Relaxed point defects in GeMg18Se6S13 (R-3)

Each is one defect in a periodic cell, named by the atoms that it adds and removes. Nearby atoms may have rearranged, and its site needn't be the most stable one. Unless it was free, the lattice is the bulk crystal's, which may come from another functional.

P in place of one S atom (Ge2Mg36PS25Se12, charge +1), relaxed in r2SCAN+rVV10:
76
Lattice="-8.1495 -4.7051 6.107 0 9.4102 6.107 -8.1495 4.7051 -6.107" pbc="T T T"
Mg -9.037 2.708 -2.992
Mg -6.001 4.943 -2.944
Mg -9.471 6.462 -2.946
S -4.811 3.168 -1.58
S -11.126 2.464 -1.538
S -8.168 4.695 -1.523
S -8.546 8.42 -1.507
Mg -9.882 0.659 -0.094
Mg -6.876 2.921 -0.074
Mg -10.315 4.445 -0.064
Mg -3.765 5.104 -0.053
Mg -7.282 6.684 -0.06
Mg -3.542 1.587 0.038
Mg -13.225 2.294 -0.042
Mg -10.763 8.237 -0.034
Mg -7.735 10.315 -0.005
S -8.559 -1.01 1.415
S -12.077 0.511 1.443
Se -2.208 -0.212 1.544
S -5.603 1.226 1.529
Se -9.063 2.613 1.501
S -12.448 4.222 1.525
Se -5.94 4.932 1.478
Se -9.478 6.483 1.497
S -2.992 7.113 1.492
S -12.86 7.946 1.541
S -6.417 8.674 1.512
S -9.861 10.167 1.528
Se -6.901 12.421 1.46
Se -15.387 2.026 1.622
S -2.578 3.455 1.64
Mg -10.928 -1.2 2.728
Mg -11.302 2.433 2.937
Ge -8.135 4.673 3.038
Mg -8.58 8.483 3.034
Mg -11.927 9.927 2.99
Mg -4.334 -0.488 3.106
Mg -7.72 0.837 3.063
Mg -4.657 3.175 3.09
Mg -1.774 5.369 3.066
Mg -11.64 6.205 3.058
Mg -5.075 6.951 3.051
Mg -5.558 10.554 3.104
Mg -14.519 4.031 3.156
Se -0.908 7.419 4.529
S -4.215 8.955 4.545
Se -14.11 9.705 4.508
S -7.723 10.393 4.53
Se -9.504 -2.308 4.614
S -6.327 -0.737 4.599
P -9.798 0.2 4.556
S -3.429 1.488 4.613
S -13.264 2.189 4.584
Se -10.34 4.314 4.634
S -3.866 5.206 4.616
S -13.714 5.938 4.598
Se -7.242 6.726 4.602
S -10.72 8.143 4.563
Se -6.858 2.89 4.664
Mg -12.818 7.899 6.026
Ge -8.149 -4.67 6.123
Mg -12.52 4.154 6.131
Mg -9.436 6.44 6.131
Mg -3.066 7.152 6.113
Mg -6.394 8.741 6.127
Mg -5.488 1.206 6.162
Mg -5.967 4.97 6.193
Mg -8.937 2.779 6.326
Mg -8.384 -0.815 6.397
S -11.619 6.158 7.602
S -5.137 6.961 7.624
S -7.678 1.063 7.738
S -8.191 4.781 7.726
Mg -10.394 4.366 8.999
Mg -6.813 2.987 9.141
Mg -7.255 6.813 9.082

P in place of one S atom (Ge2Mg36PS25Se12, charge +2, atomic moments summing to 0.6 μB), relaxed in r2SCAN+rVV10:
76
Lattice="-8.1495 -4.7051 6.107 0 9.4102 6.107 -8.1495 4.7051 -6.107" pbc="T T T"
Se -7.433 6.348 -4.02
Mg -8.986 2.703 -3.053
Mg -5.609 4.832 -2.946
Mg -9.802 6.617 -2.922
P -8.003 5.036 -2.047
S -11.104 2.518 -1.567
S -4.606 3.151 -1.518
S -8.627 8.523 -1.523
Mg -7.257 6.776 -0.153
Mg -9.831 0.67 -0.082
Mg -13.094 2.25 -0.064
Mg -3.488 1.47 -0.008
Mg -6.698 2.844 -0.045
Mg -10.511 4.493 -0.026
Mg -3.779 5.263 -0.048
Mg -10.796 8.283 -0.026
Mg -7.71 10.312 0.001
Ge -8.168 14.033 0.085
Se -9.006 2.742 1.339
Se -5.963 4.959 1.394
Se -9.501 6.486 1.406
S -8.545 -0.99 1.532
Se -2.241 -0.276 1.494
S -11.943 0.505 1.502
S -2.596 3.496 1.512
S -12.544 4.146 1.525
S -2.974 7.179 1.547
S -12.884 7.939 1.546
S -6.415 8.655 1.492
S -9.87 10.173 1.538
Se -6.772 12.292 1.482
S -5.568 1.191 1.554
Mg -10.68 -1.198 2.982
Mg -7.72 0.924 3.045
Mg -11.177 2.488 3.022
Mg -4.735 3.229 3.036
Ge -8.163 4.732 3.018
Mg -1.78 5.4 3.018
Mg -5.091 6.974 3.028
Mg -8.566 8.498 3.011
Mg -11.931 9.917 3.003
Mg -4.403 -0.538 3.128
Mg -11.655 6.243 3.051
Mg -5.51 10.539 3.086
Mg -14.574 4.027 3.171
S -9.877 0.777 4.534
S -7.687 10.443 4.549
S -3.576 1.49 4.615
S -13.198 2.277 4.587
Se -6.866 2.918 4.612
Se -10.334 4.49 4.593
S -3.885 5.202 4.572
S -13.72 5.947 4.56
Se -7.26 6.754 4.604
Se -0.851 7.462 4.602
S -10.694 8.204 4.553
S -4.28 8.899 4.551
Se -14.137 9.681 4.648
Se -9.391 -2.955 4.654
S -6.467 -0.805 4.663
Mg -8.685 -0.807 6.044
Mg -12.48 4.212 6.145
Mg -3.113 7.12 6.094
Mg -12.742 7.865 6.061
Mg -6.374 8.72 6.139
Mg -5.617 1.178 6.188
Mg -9.03 2.734 6.18
Mg -6.001 4.955 6.18
Mg -9.428 6.464 6.165
S -11.552 6.198 7.643
S -7.76 0.929 7.653
S -8.144 4.698 7.655
S -5.16 6.923 7.66
Mg -6.835 2.944 9.1
Mg -10.317 4.464 9.089
Mg -7.272 6.693 9.099

P in place of one S atom (Ge2Mg36PS25Se12, atomic moments summing to 0.6 μB), relaxed in r2SCAN+rVV10:
76
Lattice="-8.1495 -4.7051 6.107 0 9.4102 6.107 -8.1495 4.7051 -6.107" pbc="T T T"
Mg -9.021 2.712 -2.967
Mg -9.461 6.47 -2.968
Mg -5.941 4.938 -2.93
S -11.163 2.482 -1.553
P -4.697 3.207 -1.553
S -8.185 4.732 -1.536
S -8.562 8.433 -1.531
Mg -6.799 2.96 -0.111
Mg -10.316 4.461 -0.075
Mg -3.801 5.149 -0.097
Mg -7.273 6.711 -0.073
Mg -10.765 8.238 -0.053
Ge -0.003 0 0.002
Mg -9.9 0.672 -0.048
Mg -3.557 1.547 -0.013
Mg -13.218 2.284 0.001
Mg -7.714 10.312 0.006
Se -2.165 -0.241 1.517
S -12.002 0.527 1.488
Se -15.423 1.984 1.541
Se -9.02 2.671 1.462
S -12.444 4.222 1.516
Se -5.946 4.974 1.5
Se -9.482 6.51 1.485
S -3.002 7.153 1.524
S -12.861 7.937 1.53
S -6.423 8.694 1.529
S -9.869 10.168 1.53
Se -6.871 12.397 1.501
S -8.595 -1.005 1.551
S -5.591 1.189 1.566
S -2.539 3.457 1.561
Mg -10.83 -1.157 3.014
Mg -11.207 2.434 3.041
Mg -4.646 3.18 3.039
Ge -8.138 4.702 3.043
Mg -1.762 5.37 3.003
Mg -8.575 8.502 3.048
Mg -11.927 9.913 3.002
Mg -4.378 -0.504 3.108
Mg -7.724 0.911 3.065
Mg -14.538 4.047 3.107
Mg -11.652 6.231 3.064
Mg -5.085 6.97 3.058
Mg -5.494 10.608 3.159
Se -9.428 -2.994 4.603
S -6.438 -0.762 4.587
S -9.84 0.759 4.591
S -3.446 1.476 4.579
S -13.307 2.286 4.566
Se -6.81 2.916 4.629
Se -10.357 4.451 4.615
S -3.851 5.188 4.594
S -13.74 5.962 4.576
Se -7.268 6.748 4.644
Se -0.87 7.41 4.56
S -10.724 8.187 4.575
S -4.278 8.861 4.573
Se -14.136 9.657 4.569
S -7.76 10.391 4.577
Mg -8.59 -0.903 6.112
Mg -3.082 7.127 6.101
Mg -12.772 7.892 6.104
Mg -5.534 1.172 6.156
Mg -9.023 2.696 6.174
Mg -12.513 4.202 6.15
Mg -5.981 4.954 6.18
Mg -9.457 6.455 6.179
Mg -6.407 8.743 6.153
S -7.725 0.981 7.65
S -8.152 4.695 7.645
S -11.581 6.169 7.604
S -5.144 6.931 7.648
Mg -6.839 2.944 9.077
Mg -10.349 4.441 9.067
Mg -7.283 6.711 9.079

P in place of one S atom (Ge4Mg72PS51Se24, charge -1), relaxed in r2SCAN+rVV10:
152
Lattice="8.1495 -4.7051 -12.214 0 9.4102 -12.214 8.1495 4.7051 12.214" pbc="T T T"
S 8.103 4.724 -19.846
Mg 9.496 2.955 -18.434
Mg 5.979 4.456 -18.396
Mg 9.022 6.703 -18.402
Se 7.273 2.662 -16.845
Se 10.355 4.976 -16.807
Se 6.822 6.5 -16.839
Mg 8.588 0.908 -15.265
Ge 8.165 4.703 -15.277
Mg 4.652 6.226 -15.261
Mg 11.217 6.977 -15.263
S 6.436 0.743 -13.729
Se 9.479 2.912 -13.689
Se 5.928 4.444 -13.698
S 12.433 5.194 -13.723
Se 9.033 6.754 -13.686
S 5.582 8.176 -13.738
Mg 7.723 -0.928 -12.213
Mg 10.772 1.17 -12.163
Mg 3.783 4.206 -12.16
Mg 13.227 7.137 -12.216
Mg 3.506 7.888 -12.207
Mg 9.882 8.743 -12.156
Ge 0.009 9.395 -12.201
Mg 7.279 2.7 -12.141
Mg 10.319 4.954 -12.138
Mg 6.847 6.46 -12.138
S 5.584 -1.243 -10.674
S 8.579 0.981 -10.688
S 5.152 2.462 -10.685
S 11.582 3.218 -10.683
S 8.152 4.698 -10.685
S 14.572 5.451 -10.675
S 4.73 6.17 -10.722
S 11.15 6.938 -10.686
Se 1.303 7.614 -10.671
S 7.714 8.422 -10.675
S 4.302 9.922 -10.718
Se 9.045 -2.676 -10.633
Se 14.075 9.153 -10.643
Mg 6.401 0.668 -9.207
Mg 12.796 1.525 -9.153
Mg 3.069 2.275 -9.157
Mg 9.449 2.948 -9.232
Mg 5.966 4.46 -9.231
Mg 12.519 5.207 -9.206
Mg 9.021 6.71 -9.233
Mg 5.458 8.232 -9.168
Mg 8.572 10.32 -9.15
Mg 6.848 -2.952 -9.081
Mg 9.898 -0.673 -9.106
Mg 2.657 5.94 -9.057
Mg 15.434 7.407 -9.076
Mg 11.928 8.906 -9.106
Mg 2.195 9.622 -9.043
Se 7.261 2.661 -7.679
Se 10.374 4.955 -7.677
Se 6.859 6.482 -7.681
S 11.143 -2.427 -7.635
S 7.715 -0.982 -7.628
S 4.29 0.48 -7.625
S 10.712 1.246 -7.644
S 13.724 3.461 -7.62
S 3.866 4.172 -7.642
S 0.392 5.669 -7.636
S 13.289 7.176 -7.631
P 3.437 7.926 -7.632
S 9.873 8.666 -7.639
S 6.464 10.185 -7.617
S 12.855 10.899 -7.635
Mg 5.529 -1.174 -6.156
Mg 14.558 5.371 -6.16
Mg 4.348 9.849 -6.203
Mg 11.925 -0.512 -6.059
Mg 8.582 0.917 -6.101
Mg 5.075 2.438 -6.115
Mg 11.647 3.179 -6.11
Mg 1.751 4.044 -6.063
Ge 8.138 4.72 -6.12
Mg 4.616 6.268 -6.129
Mg 11.219 6.976 -6.105
Mg 7.707 8.5 -6.109
Mg 10.77 10.583 -6.057
S 3.435 -1.488 -4.579
S 9.861 -0.743 -4.588
S 6.429 0.752 -4.572
S 12.863 1.481 -4.585
S 3.001 2.223 -4.581
S 15.869 3.708 -4.576
S 12.444 5.193 -4.571
S 12.016 8.92 -4.591
S 8.585 10.399 -4.582
S 5.139 11.878 -4.583
Se 9.483 2.909 -4.523
Se 5.929 4.464 -4.547
S 2.556 5.912 -4.548
Se 9.047 6.751 -4.536
S 5.61 8.172 -4.529
Mg 7.716 -0.911 -3.057
Mg 14.121 -0.257 -3.132
Mg 4.369 0.505 -3.103
Mg 0.868 2 -3.124
Mg 13.68 3.529 -3.102
Mg 13.243 7.14 -3.061
Mg 3.503 7.881 -3.067
Mg 6.399 10.083 -3.101
Mg 9.45 12.356 -3.127
Mg 10.765 1.172 -3.004
Mg 7.275 2.713 -2.989
Mg 3.776 4.203 -3.006
Mg 10.322 4.955 -2.98
Mg 6.848 6.467 -2.98
Mg 9.899 8.743 -3.004
Se 2.215 0.248 -1.574
Se 14.963 1.793 -1.58
Se 7.25 12.069 -1.578
S 12.003 -0.489 -1.534
S 8.569 0.992 -1.527
S 5.147 2.484 -1.537
S 11.581 3.22 -1.521
S 1.718 3.947 -1.523
S 8.149 4.712 -1.527
S 4.717 6.194 -1.519
S 11.158 6.936 -1.53
S 7.73 8.423 -1.513
S 10.717 10.65 -1.544
Mg 9.447 2.952 -0.074
Mg 5.977 4.458 -0.073
Mg 9.028 6.72 -0.065
Mg 6.397 0.669 -0.043
Mg 12.798 1.52 0.002
Mg 3.074 2.266 0.008
Mg 12.523 5.209 -0.05
Mg 5.528 8.239 -0.046
Mg 8.582 10.32 0.006
S 10.713 1.239 1.518
Se 7.26 2.668 1.482
S 3.865 4.221 1.521
Se 10.37 4.96 1.482
Se 6.824 6.5 1.484
S 9.874 8.668 1.522
Mg 5.075 2.423 3.056
Mg 11.65 3.183 3.053
Ge 8.147 4.705 3.061
Mg 7.722 8.5 3.051
Se 9.481 2.919 4.628
Se 5.933 4.456 4.622
Se 9.039 6.745 4.63
Mg 7.272 2.694 6.179
Mg 10.323 4.952 6.182
Mg 6.847 6.46 6.181
S 8.147 4.699 7.632
